Relaxed structures: Au(111) on Ta2C(01−12) (anti-CdI2 structure)

The metal film is strained to fit the substrate, and the learned potential PET-MAD placed it. DFT then relaxed the substrate's upper half and the film's two nearest planes, with the rest of the film rigid.

The strained film alone (48 Au atoms), relaxed in r2SCAN+rVV10:
48
Lattice="3.1028 7.2948 0 -9.3085 7.2948 0 0 0 28.1853" pbc="T T F"
Au 0.458 1.936 15.512
Au -1.861 3.725 15.527
Au 0.698 4.988 15.51
Au -4.199 5.566 15.515
Au -1.617 6.799 15.512
Au -6.506 7.376 15.517
Au 0.977 8.015 15.508
Au -3.938 8.625 15.509
Au -1.354 9.815 15.522
Au -6.295 10.424 15.512
Au -3.702 11.653 15.515
Au -6.013 13.486 15.513
Au -1.23 2.174 17.838
Au 1.344 3.4 17.83
Au -3.553 4.014 17.828
Au -0.977 5.231 17.829
Au -5.889 5.825 17.833
Au 1.618 6.434 17.833
Au -3.307 7.053 17.829
Au -8.206 7.648 17.831
Au -0.712 8.258 17.837
Au -5.627 8.874 17.829
Au -3.036 10.089 17.829
Au -5.375 11.9 17.828
Au -0.571 0.627 20.123
Au -2.898 2.451 20.123
Au -0.312 3.667 20.123
Au -5.225 4.275 20.123
Au -2.639 5.49 20.123
Au -7.552 6.098 20.123
Au -0.054 6.706 20.123
Au -4.966 7.314 20.123
Au -2.381 8.53 20.123
Au -7.294 9.138 20.123
Au -4.708 10.354 20.123
Au -7.035 12.177 20.123
Au 0.377 2.046 22.491
Au -1.95 3.869 22.491
Au 0.636 5.085 22.491
Au -4.277 5.693 22.491
Au -1.691 6.909 22.491
Au -6.604 7.517 22.491
Au 0.894 8.125 22.491
Au -4.018 8.733 22.491
Au -1.433 9.948 22.491
Au -6.345 10.556 22.491
Au -3.76 11.772 22.491
Au -6.087 13.596 22.491

The substrate's slab alone (20 C and 40 Ta atoms), relaxed in r2SCAN+rVV10:
60
Lattice="3.1028 7.2948 0 -9.3085 7.2948 0 0 0 28.1853" pbc="T T F"
Ta -4.653 5.422 5.5
Ta -1.55 5.422 5.5
Ta 1.553 5.422 5.5
Ta -4.653 12.717 5.5
C -3.102 3.929 5.597
C 0.001 3.929 5.597
C -6.204 11.224 5.597
C -3.102 11.224 5.597
Ta -1.55 2.494 6.101
Ta -7.756 9.789 6.101
Ta -4.653 9.789 6.101
Ta -1.55 9.789 6.101
Ta 0.001 0.162 7.157
Ta -6.205 7.457 7.157
Ta -3.102 7.457 7.157
Ta 0.001 7.457 7.157
C -4.653 5.945 7.527
C -1.551 5.945 7.527
C 1.552 5.945 7.527
C -4.653 13.24 7.527
Ta -3.102 4.449 7.847
Ta 0.001 4.449 7.847
Ta -6.205 11.744 7.847
Ta -3.102 11.744 7.847
Ta -1.551 2.131 8.99
Ta -7.757 9.426 8.99
Ta -4.654 9.426 8.99
Ta -1.551 9.426 8.99
C 0 0.624 9.308
C -6.206 7.919 9.308
C -3.103 7.919 9.308
C 0 7.919 9.308
Ta -7.757 6.418 9.62
Ta -4.655 6.418 9.62
Ta -1.552 6.418 9.62
Ta 1.551 6.418 9.62
Ta -3.109 4.101 10.767
Ta -0.006 4.101 10.767
Ta -6.212 11.395 10.767
Ta -3.109 11.395 10.767
C -1.555 2.603 11.086
C -7.76 9.898 11.086
C -4.657 9.898 11.086
C -1.555 9.898 11.086
Ta 0 1.09 11.457
Ta -6.205 8.385 11.457
Ta -3.103 8.385 11.457
Ta 0 8.385 11.457
Ta -4.659 6.054 12.513
Ta -1.556 6.054 12.513
Ta 1.546 6.054 12.513
Ta -4.659 13.349 12.513
C -3.107 4.619 13.014
C -0.004 4.619 13.014
C -6.21 11.914 13.014
C -3.107 11.914 13.014
Ta -1.555 3.127 13.111
Ta -7.761 10.422 13.111
Ta -4.658 10.422 13.111
Ta -1.555 10.422 13.111

The strained film alone (48 Au atoms), relaxed in r2SCAN+rVV10:
48
Lattice="3.1028 7.2948 0 -9.3085 7.2948 0 0 0 28.1853" pbc="T T F"
Au -1.856 2.362 15.438
Au 0.73 3.578 15.438
Au -4.183 4.186 15.438
Au -1.597 5.402 15.438
Au -6.51 6.01 15.438
Au 0.988 6.617 15.438
Au -3.924 7.225 15.438
Au -8.837 7.833 15.438
Au -1.339 8.441 15.438
Au -6.252 9.049 15.438
Au -3.666 10.265 15.438
Au -5.993 12.089 15.438
Au -0.963 3.831 17.75
Au 1.623 5.047 17.75
Au -3.29 5.655 17.75
Au -0.704 6.87 17.75
Au -5.617 7.478 17.75
Au 1.882 8.086 17.75
Au -3.031 8.694 17.75
Au -7.944 9.302 17.75
Au -0.446 9.91 17.75
Au -5.358 10.518 17.75
Au -2.773 11.734 17.75
Au -5.1 13.557 17.75
Au -0.295 2.276 20.032
Au -2.622 4.1 20.032
Au -0.036 5.316 20.032
Au -4.949 5.924 20.032
Au 2.55 6.532 20.032
Au -2.363 7.139 20.032
Au -7.276 7.747 20.032
Au 0.223 8.355 20.032
Au -4.69 8.963 20.032
Au -2.105 10.179 20.032
Au -7.017 10.787 20.032
Au -4.432 12.003 20.032
Au -1.932 2.479 22.399
Au 0.654 3.695 22.399
Au -4.259 4.303 22.399
Au -1.674 5.518 22.399
Au -6.586 6.126 22.399
Au 0.912 6.734 22.399
Au -4.001 7.342 22.399
Au -8.914 7.95 22.399
Au -1.415 8.558 22.399
Au -6.328 9.166 22.399
Au -3.742 10.382 22.399
Au -6.069 12.205 22.399
